Relaxed structures from a DFT study of a vacancy of O in Al2O3 (C2/m); on the O site with 3 Al at a mean 1.83 Å

They can include metastable forms, forms that only their symmetry keeps from distorting, and reference structures, such as a clean host or a free molecule. Many lattices were held, and may come from another functional. Learned potentials proposed many of the starting structures, and made any amorphous part.

A supercell with the defect (76 Al and 113 O atoms, charge +1, net moment 1 μB), relaxed in HSE06:
189
Lattice="1.3533 11.64 -5.4554 -10.4556 5.82 -5.4297 3.1978 7.275 10.8979" pbc="T T T"
Al -8.422 14.548 -9.26
Al -8.421 17.459 -9.34
O -8.031 11.626 -7.571
O -8.045 14.542 -7.54
Al -5.222 13.096 -7.054
Al -5.213 16.005 -7.069
O -4.287 11.642 -6.764
O -4.288 14.553 -6.765
Al -8.345 10.17 -6.432
Al -8.343 13.047 -6.429
Al -2.439 14.552 -6.443
Al -8.385 15.868 -6.301
O -6.549 16.034 -5.855
O -6.549 18.888 -5.854
O -6.513 10.181 -5.802
O -0.601 11.641 -5.808
O -6.516 13.099 -5.799
O -8.498 8.724 -5.066
O -2.596 10.186 -5.074
O -8.497 11.635 -5.067
O -2.596 13.095 -5.079
O -2.589 16.002 -5.082
O -8.504 14.526 -5.025
Al -6.655 5.818 -4.46
Al -0.766 10.187 -4.453
Al -0.766 13.095 -4.458
Al -6.645 17.46 -4.468
Al -6.668 8.725 -4.447
Al -6.665 11.625 -4.436
Al -6.653 14.518 -4.415
Al -6.652 20.402 -4.413
O -4.83 8.723 -4.112
O 1.094 10.19 -4.103
O -4.827 11.636 -4.118
O 1.094 13.088 -4.105
O -4.824 14.552 -4.127
O -4.819 17.459 -4.14
Al -3.882 7.274 -3.829
Al -3.893 10.18 -3.829
Al -3.889 13.091 -3.833
Al -3.88 16.004 -3.836
O -7.003 4.376 -3.311
O -7.003 7.26 -3.309
O -1.061 8.736 -3.316
O -6.984 10.174 -3.3
O -1.067 11.641 -3.316
O -6.973 13.081 -3.296
O -1.062 14.545 -3.32
O -6.978 16.01 -3.334
O -6.977 18.91 -3.333
O -6.969 21.839 -3.293
O -3.482 4.365 -2.124
O -3.481 7.275 -2.122
O -3.485 10.184 -2.124
O -3.487 13.094 -2.128
O -3.483 16.004 -2.13
O -3.483 18.913 -2.13
Al -0.666 5.817 -1.613
Al -6.565 7.274 -1.612
Al -0.662 8.726 -1.615
Al -6.573 10.182 -1.594
Al -0.666 11.641 -1.616
Al -6.571 13.091 -1.588
Al -0.663 14.555 -1.617
Al -6.578 16.006 -1.613
Al -0.669 17.463 -1.61
Al -6.577 18.913 -1.612
Al -6.567 21.83 -1.585
O 0.271 4.364 -1.321
O -5.636 5.819 -1.313
O 0.274 7.273 -1.317
O -5.64 8.725 -1.308
O 0.303 10.195 -1.344
O -5.637 11.635 -1.305
O 0.303 13.087 -1.345
O -5.64 14.553 -1.323
O 0.273 16.007 -1.317
O -5.639 17.459 -1.33
O -5.64 20.366 -1.321
Al -3.788 5.819 -0.989
Al -3.789 8.73 -0.989
Al -3.793 11.639 -0.992
Al -3.793 14.55 -0.994
Al -3.795 17.459 -0.993
Al -3.796 20.365 -0.99
Al 2.07 13.233 -0.87
O -1.954 2.905 -0.358
O -1.955 5.818 -0.361
O -1.948 8.738 -0.366
O -1.948 11.64 -0.37
O -1.95 14.543 -0.37
O -1.961 17.46 -0.364
O -7.869 10.181 -0.341
O -7.865 13.096 -0.343
O 1.94 11.642 0.274
O -3.94 7.278 0.375
O -3.941 10.185 0.374
O -3.942 13.093 0.369
O 1.952 14.576 0.405
O -3.945 16 0.368
O -3.949 18.915 0.368
O -3.949 21.827 0.374
Al -2.107 4.363 0.999
Al -2.113 7.27 1.002
Al -2.111 10.184 0.997
Al -8.014 11.654 1.023
Al -2.112 13.098 0.994
Al -2.116 16.012 0.998
Al -2.117 18.918 1
O -0.263 4.357 1.334
O -0.273 7.266 1.326
O -6.175 8.726 1.328
O -0.254 10.184 1.304
O -6.174 11.639 1.336
O -0.254 13.102 1.304
O -6.174 14.549 1.33
O -0.275 16.02 1.327
O -6.171 17.459 1.328
O -0.275 18.924 1.327
O -6.166 20.375 1.342
Al 0.679 2.909 1.626
Al 0.666 5.816 1.613
Al -5.233 7.273 1.62
Al 0.641 8.718 1.644
Al -5.236 10.185 1.619
Al 0.664 11.643 1.604
Al -5.237 13.095 1.615
Al 0.64 14.57 1.645
Al -5.238 16.003 1.616
Al 0.662 17.473 1.62
Al -5.237 18.912 1.618
O -2.421 5.815 2.138
O -2.408 8.732 2.135
O -2.404 11.642 2.129
O -2.409 14.551 2.131
O -2.429 17.463 2.136
O -2.435 20.376 2.138
O 1.057 2.919 3.346
O 1.072 5.835 3.32
O 1.07 8.735 3.332
O -4.838 10.179 3.326
O 1.076 11.645 3.307
O -4.828 13.092 3.319
O 1.071 14.558 3.333
O -4.835 16 3.325
O 1.069 17.465 3.325
O 1.066 20.373 3.322
Al -2.021 8.732 3.847
Al -2.013 11.642 3.839
Al -2.016 14.553 3.842
Al -2.023 17.461 3.843
O -1.084 7.277 4.135
O -1.08 10.187 4.129
O -1.079 13.098 4.129
O -1.084 16.009 4.135
O -6.987 11.646 4.156
O -6.988 14.548 4.153
Al -5.139 11.635 4.45
Al -5.14 14.548 4.449
Al 0.758 4.413 4.461
Al 0.755 7.288 4.468
Al 0.76 10.193 4.461
Al 0.761 13.098 4.461
Al 0.757 16.013 4.467
Al 0.753 18.919 4.457
O -3.315 8.732 5.092
O 2.592 10.189 5.074
O -3.308 11.639 5.087
O 2.595 13.098 5.075
O -3.309 14.549 5.09
O 2.597 16.014 5.091
O 0.603 5.827 5.823
O 0.603 8.736 5.825
O 0.606 11.644 5.814
O -5.288 13.094 5.799
O 0.608 14.554 5.824
Al 2.439 8.736 6.445
Al -3.47 10.184 6.449
Al 2.445 11.642 6.441
Al 2.445 14.552 6.444
O -1.631 10.193 6.783
O -1.625 13.095 6.782
Al -0.692 8.738 7.071
Al -0.684 11.642 7.066
O 2.128 7.281 7.582
O 2.134 10.189 7.578
O 2.136 13.097 7.577
Al 2.529 7.277 9.286
Al 2.533 10.184 9.286
